Relaxed crystal structures

Sr2CoGeO6 (P4/mmm), relaxed in r2SCAN:
{"group": "P4/mmm", "cell": {"a": 3.776, "c": 7.712}, "sites": [["Co", "1a", 0, 0, 0], ["Ge", "1b", 0, 0, 0.5], ["Sr", "2h", 0.5, 0.5, 0.2489], ["O", "2f", 0, 0.5, 0], ["O", "2e", 0, 0.5, 0.5], ["O", "2g", 0, 0, 0.254]]}

Sr4NiFeGe2O12 (P4/mmm), relaxed in r2SCAN:
{"group": "P4/mmm", "cell": {"a": 5.374, "c": 7.607}, "sites": [["Fe", "1a", 0, 0, 0], ["Ni", "1c", 0.5, 0.5, 0], ["Ge", "1b", 0, 0, 0.5], ["Ge", "1d", 0.5, 0.5, 0.5], ["Sr", "4i", 0, 0.5, 0.2453], ["O", "4j", 0.2463, 0.2463, 0], ["O", "4k", 0.2491, 0.2491, 0.5], ["O", "2g", 0, 0, 0.2496], ["O", "2h", 0.5, 0.5, 0.2518]]}

NaSr7Ge8O24 (Pm-3m), relaxed in r2SCAN:
{"group": "Pm-3m", "cell": {"a": 7.589}, "sites": [["Na", "1a", 0, 0, 0], ["Sr", "1b", 0.5, 0.5, 0.5], ["Sr", "3c", 0, 0.5, 0.5], ["Sr", "3d", 0.5, 0, 0], ["Ge", "8g", 0.2477, 0.2477, 0.2477], ["O", "12i", 0, 0.252, 0.252], ["O", "12j", 0.5, 0.2501, 0.2501]]}

Sr4CuFeGe2O12 (P4/mmm), relaxed in r2SCAN:
{"group": "P4/mmm", "cell": {"a": 5.393, "c": 7.625}, "sites": [["Fe", "1a", 0, 0, 0], ["Cu", "1c", 0.5, 0.5, 0], ["Ge", "1b", 0, 0, 0.5], ["Ge", "1d", 0.5, 0.5, 0.5], ["Sr", "4i", 0, 0.5, 0.2462], ["O", "4j", 0.2424, 0.2424, 0], ["O", "4k", 0.2476, 0.2476, 0.5], ["O", "2g", 0, 0, 0.248], ["O", "2h", 0.5, 0.5, 0.2561]]}

Sr8CuNiFe2Ge4O24 (P4mm), relaxed in r2SCAN:
{"group": "P4mm", "cell": {"a": 5.385, "c": 15.223}, "sites": [["Fe", "1a", 0, 0, 0.1238], ["Ni", "1a", 0, 0, 0.8745], ["Ge", "1a", 0, 0, 0.3763], ["Ge", "1a", 0, 0, 0.6255], ["Cu", "1b", 0.5, 0.5, 0.1261], ["Fe", "1b", 0.5, 0.5, 0.876], ["Ge", "1b", 0.5, 0.5, 0.3754], ["Ge", "1b", 0.5, 0.5, 0.6254], ["Sr", "2c", 0.5, 0, -0.0005], ["Sr", "2c", 0.5, 0, 0.248], ["Sr", "2c", 0.5, 0, 0.5006], ["Sr", "2c", 0.5, 0, 0.7529], ["O", "1a", 0, 0, 0.0012], ["O", "1a", 0, 0, 0.2502], ["O", "1a", 0, 0, 0.5011], ["O", "1a", 0, 0, 0.7496], ["O", "1b", 0.5, 0.5, 0.9959], ["O", "1b", 0.5, 0.5, 0.2533], ["O", "1b", 0.5, 0.5, 0.5002], ["O", "1b", 0.5, 0.5, 0.7495], ["O", "4d", 0.2419, 0.2419, 0.1242], ["O", "4d", 0.249, 0.249, 0.3762], ["O", "4d", 0.2502, 0.2502, 0.625], ["O", "4d", 0.253, 0.253, 0.875]]}
